Relaxed structures from a DFT study of an ordered alloy with Sc on 1 of 2 Al sites in AlN (P63mc); wurtzite structure, neutral AlScN2 cell of symmetry P3m1, Sc fills whole (0001) planes, in tension along [0001]

They can include metastable forms, forms that only their symmetry keeps from distorting, and reference structures, such as a clean host or a free molecule. Many lattices were held, and may come from another functional.

The crystal with its guest (AlScN2), relaxed in r2SCAN with its tensile strain held at 1% and its other strains free:
{"group": "P3m1", "cell": {"a": 3.309, "c": 5.22}, "sites": [["Al", "1a", 0, 0, 0.5011], ["N", "1a", 0, 0, 0.8612], ["N", "1c", "2/3", "1/3", 0.4029], ["Sc", "1c", "2/3", "1/3", 0.9888]]}

The crystal with its guest (AlScN2), relaxed in r2SCAN with its tensile strain held at 2.5% and its other strains free:
{"group": "P3m1", "cell": {"a": 3.294, "c": 5.297}, "sites": [["Al", "1c", "2/3", "1/3", 0.5025], ["N", "1b", "1/3", "2/3", 0.4013], ["N", "1c", "2/3", "1/3", 0.8589], ["Sc", "1b", "1/3", "2/3", 0.9913]]}

The crystal with its guest (AlScN2), relaxed in r2SCAN with its tensile strain held at 5% and its other strains free:
{"group": "P3m1", "cell": {"a": 3.272, "c": 5.426}, "sites": [["Al", "1c", "2/3", "1/3", 0.5044], ["N", "1b", "1/3", "2/3", 0.3993], ["N", "1c", "2/3", "1/3", 0.8557], ["Sc", "1b", "1/3", "2/3", 0.9947]]}

The crystal with its guest (AlScN2), relaxed in r2SCAN with its tensile strain held at 7.5% and its other strains free:
{"group": "P3m1", "cell": {"a": 3.252, "c": 5.556}, "sites": [["Al", "1a", 0, 0, 0.5058], ["N", "1a", 0, 0, 0.8533], ["N", "1c", "2/3", "1/3", 0.398], ["Sc", "1c", "2/3", "1/3", 0.9969]]}

The crystal with its guest (AlScN2), relaxed in r2SCAN with its tensile strain held at 10% and its other strains free:
{"group": "P3m1", "cell": {"a": 3.236, "c": 5.685}, "sites": [["Al", "1a", 0, 0, 0.5065], ["N", "1a", 0, 0, 0.8515], ["N", "1c", "2/3", "1/3", 0.3978], ["Sc", "1c", "2/3", "1/3", 0.9982]]}

The crystal with its guest (AlScN2), relaxed in r2SCAN with its tensile strain held at 12.5% and its other strains free:
{"group": "P3m1", "cell": {"a": 3.224, "c": 5.814}, "sites": [["Al", "1a", 0, 0, 0.5069], ["N", "1a", 0, 0, 0.8505], ["N", "1c", "2/3", "1/3", 0.3984], ["Sc", "1c", "2/3", "1/3", 0.9982]]}

The crystal with its guest (AlScN2), relaxed in r2SCAN with its tensile strain held at 15% and its other strains free:
{"group": "P3m1", "cell": {"a": 3.215, "c": 5.943}, "sites": [["Al", "1a", 0, 0, 0.5066], ["N", "1a", 0, 0, 0.8499], ["N", "1c", "2/3", "1/3", 0.4004], ["Sc", "1c", "2/3", "1/3", 0.997]]}

The crystal with its guest (AlScN2), relaxed in r2SCAN with its tensile strain held at 17.5% and its other strains free:
{"group": "P3m1", "cell": {"a": 3.209, "c": 6.072}, "sites": [["Al", "1b", "1/3", "2/3", 0.5057], ["N", "1a", 0, 0, 0.4039], ["N", "1b", "1/3", "2/3", 0.85], ["Sc", "1a", 0, 0, 0.9944]]}

The crystal with its guest (AlScN2), relaxed in r2SCAN with its tensile strain held at 22.5% and its other strains free:
{"group": "P3m1", "cell": {"a": 3.21, "c": 6.331}, "sites": [["Al", "1a", 0, 0, 0.5031], ["N", "1a", 0, 0, 0.8511], ["N", "1c", "2/3", "1/3", 0.4159], ["Sc", "1c", "2/3", "1/3", 0.9839]]}

The crystal with its guest (AlScN2), relaxed in r2SCAN with its tensile strain held at 20% and its other strains free:
{"group": "P3m1", "cell": {"a": 3.208, "c": 6.201}, "sites": [["Al", "1a", 0, 0, 0.5049], ["N", "1a", 0, 0, 0.85], ["N", "1c", "2/3", "1/3", 0.4097], ["Sc", "1c", "2/3", "1/3", 0.9894]]}

The crystal with its guest (AlScN2), relaxed in PBEsol with its tensile strain held at 1% and its other strains free:
{"group": "P3m1", "cell": {"a": 3.316, "c": 5.154}, "sites": [["Al", "1b", "1/3", "2/3", 0.4989], ["N", "1a", 0, 0, 0.4035], ["N", "1b", "1/3", "2/3", 0.8648], ["Sc", "1a", 0, 0, 0.9868]]}

The crystal with its guest (AlScN2), relaxed in PBEsol with its tensile strain held at 2.5% and its other strains free:
{"group": "P3m1", "cell": {"a": 3.301, "c": 5.23}, "sites": [["Al", "1a", 0, 0, 0.5005], ["N", "1a", 0, 0, 0.8623], ["N", "1c", "2/3", "1/3", 0.4015], ["Sc", "1c", "2/3", "1/3", 0.9897]]}

The crystal with its guest (AlScN2), relaxed in PBEsol with its tensile strain held at 5% and its other strains free:
{"group": "P3m1", "cell": {"a": 3.277, "c": 5.358}, "sites": [["Al", "1a", 0, 0, 0.5029], ["N", "1a", 0, 0, 0.8586], ["N", "1c", "2/3", "1/3", 0.3989], ["Sc", "1c", "2/3", "1/3", 0.9936]]}

The crystal with its guest (AlScN2), relaxed in PBEsol with its tensile strain held at 7.5% and its other strains free:
{"group": "P3m1", "cell": {"a": 3.255, "c": 5.486}, "sites": [["Al", "1a", 0, 0, 0.5046], ["N", "1a", 0, 0, 0.8558], ["N", "1c", "2/3", "1/3", 0.3971], ["Sc", "1c", "2/3", "1/3", 0.9965]]}

The crystal with its guest (AlScN2), relaxed in PBEsol with its tensile strain held at 10% and its other strains free:
{"group": "P3m1", "cell": {"a": 3.237, "c": 5.613}, "sites": [["Al", "1a", 0, 0, 0.5058], ["N", "1a", 0, 0, 0.8536], ["N", "1c", "2/3", "1/3", 0.3961], ["Sc", "1c", "2/3", "1/3", 0.9984]]}

The crystal with its guest (AlScN2), relaxed in PBEsol with its tensile strain held at 12.5% and its other strains free:
{"group": "P3m1", "cell": {"a": 3.223, "c": 5.741}, "sites": [["Al", "1a", 0, 0, 0.5065], ["N", "1a", 0, 0, 0.8522], ["N", "1c", "2/3", "1/3", 0.396], ["Sc", "1c", "2/3", "1/3", 0.9993]]}

The crystal with its guest (AlScN2), relaxed in PBEsol with its tensile strain held at 15% and its other strains free:
{"group": "P3m1", "cell": {"a": 3.211, "c": 5.868}, "sites": [["Al", "1a", 0, 0, 0.5066], ["N", "1a", 0, 0, 0.8515], ["N", "1c", "2/3", "1/3", 0.3969], ["Sc", "1c", "2/3", "1/3", 0.999]]}

The crystal with its guest (AlScN2), relaxed in PBEsol with its tensile strain held at 17.5% and its other strains free:
{"group": "P3m1", "cell": {"a": 3.203, "c": 5.996}, "sites": [["Al", "1a", 0, 0, 0.506], ["N", "1a", 0, 0, 0.8512], ["N", "1c", "2/3", "1/3", 0.3993], ["Sc", "1c", "2/3", "1/3", 0.9975]]}

The crystal with its guest (AlScN2), relaxed in PBEsol with its tensile strain held at 20% and its other strains free:
{"group": "P3m1", "cell": {"a": 3.199, "c": 6.123}, "sites": [["Al", "1c", "2/3", "1/3", 0.5049], ["N", "1b", "1/3", "2/3", 0.4032], ["N", "1c", "2/3", "1/3", 0.8514], ["Sc", "1b", "1/3", "2/3", 0.9945]]}

The crystal with its guest (AlScN2), relaxed in PBEsol with its tensile strain held at 22.5% and its other strains free:
{"group": "P3m1", "cell": {"a": 3.199, "c": 6.251}, "sites": [["Al", "1a", 0, 0, 0.5035], ["N", "1a", 0, 0, 0.8521], ["N", "1c", "2/3", "1/3", 0.4089], ["Sc", "1c", "2/3", "1/3", 0.9894]]}

The crystal with its guest (AlScN2), relaxed in PBEsol with its tensile strain held at 25% and its other strains free:
{"group": "P3m1", "cell": {"a": 3.205, "c": 6.379}, "sites": [["Al", "1a", 0, 0, 0.5039], ["N", "1a", 0, 0, 0.851], ["N", "1c", "2/3", "1/3", 0.4181], ["Sc", "1c", "2/3", "1/3", 0.9809]]}

The crystal with its guest (AlScN2), relaxed in PBEsol with its tensile strain held at 21.15% and its other strains free:
{"group": "P3m1", "cell": {"a": 3.199, "c": 6.182}, "sites": [["Al", "1c", "2/3", "1/3", 0.5047], ["N", "1b", "1/3", "2/3", 0.4061], ["N", "1c", "2/3", "1/3", 0.8513], ["Sc", "1b", "1/3", "2/3", 0.9919]]}

The crystal with its guest (AlScN2), relaxed in RPBE with its tensile strain held at 1% and its other strains free:
{"group": "P3m1", "cell": {"a": 3.346, "c": 5.302}, "sites": [["Al", "1c", "2/3", "1/3", 0.5017], ["N", "1b", "1/3", "2/3", 0.4015], ["N", "1c", "2/3", "1/3", 0.8615], ["Sc", "1b", "1/3", "2/3", 0.9893]]}

The crystal with its guest (AlScN2), relaxed in RPBE with its tensile strain held at 2.5% and its other strains free:
{"group": "P3m1", "cell": {"a": 3.332, "c": 5.381}, "sites": [["Al", "1b", "1/3", "2/3", 0.503], ["N", "1a", 0, 0, 0.4], ["N", "1b", "1/3", "2/3", 0.8594], ["Sc", "1a", 0, 0, 0.9916]]}

The crystal with its guest (AlScN2), relaxed in RPBE with its tensile strain held at 5% and its other strains free:
{"group": "P3m1", "cell": {"a": 3.31, "c": 5.512}, "sites": [["Al", "1a", 0, 0, 0.5047], ["N", "1a", 0, 0, 0.8564], ["N", "1c", "2/3", "1/3", 0.3982], ["Sc", "1c", "2/3", "1/3", 0.9946]]}

The crystal with its guest (AlScN2), relaxed in RPBE with its tensile strain held at 7.5% and its other strains free:
{"group": "P3m1", "cell": {"a": 3.292, "c": 5.643}, "sites": [["Al", "1c", "2/3", "1/3", 0.5059], ["N", "1b", "1/3", "2/3", 0.3974], ["N", "1c", "2/3", "1/3", 0.8543], ["Sc", "1b", "1/3", "2/3", 0.9965]]}

The crystal with its guest (AlScN2), relaxed in RPBE with its tensile strain held at 10% and its other strains free:
{"group": "P3m1", "cell": {"a": 3.277, "c": 5.775}, "sites": [["Al", "1a", 0, 0, 0.5064], ["N", "1a", 0, 0, 0.8528], ["N", "1c", "2/3", "1/3", 0.3976], ["Sc", "1c", "2/3", "1/3", 0.9972]]}

The crystal with its guest (AlScN2), relaxed in RPBE with its tensile strain held at 12.5% and its other strains free:
{"group": "P3m1", "cell": {"a": 3.265, "c": 5.906}, "sites": [["Al", "1b", "1/3", "2/3", 0.5065], ["N", "1a", 0, 0, 0.3987], ["N", "1b", "1/3", "2/3", 0.852], ["Sc", "1a", 0, 0, 0.9967]]}

The crystal with its guest (AlScN2), relaxed in RPBE with its tensile strain held at 15% and its other strains free:
{"group": "P3m1", "cell": {"a": 3.257, "c": 6.037}, "sites": [["Al", "1a", 0, 0, 0.5057], ["N", "1a", 0, 0, 0.8519], ["N", "1c", "2/3", "1/3", 0.4016], ["Sc", "1c", "2/3", "1/3", 0.9948]]}

The crystal with its guest (AlScN2), relaxed in RPBE with its tensile strain held at 20% and its other strains free:
{"group": "P3m1", "cell": {"a": 3.254, "c": 6.3}, "sites": [["Al", "1a", 0, 0, 0.503], ["N", "1a", 0, 0, 0.8531], ["N", "1c", "2/3", "1/3", 0.4124], ["Sc", "1c", "2/3", "1/3", 0.9855]]}

The crystal with its guest (AlScN2), relaxed in RPBE with its tensile strain held at 22.5% and its other strains free:
{"group": "P3m1", "cell": {"a": 3.262, "c": 6.431}, "sites": [["Al", "1a", 0, 0, 0.504], ["N", "1a", 0, 0, 0.8515], ["N", "1c", "2/3", "1/3", 0.4233], ["Sc", "1c", "2/3", "1/3", 0.9752]]}

The crystal with its guest (AlScN2), relaxed in RPBE with its tensile strain held at 17.5% and its other strains free:
{"group": "P3m1", "cell": {"a": 3.254, "c": 6.168}, "sites": [["Al", "1a", 0, 0, 0.5048], ["N", "1a", 0, 0, 0.852], ["N", "1c", "2/3", "1/3", 0.4066], ["Sc", "1c", "2/3", "1/3", 0.9906]]}
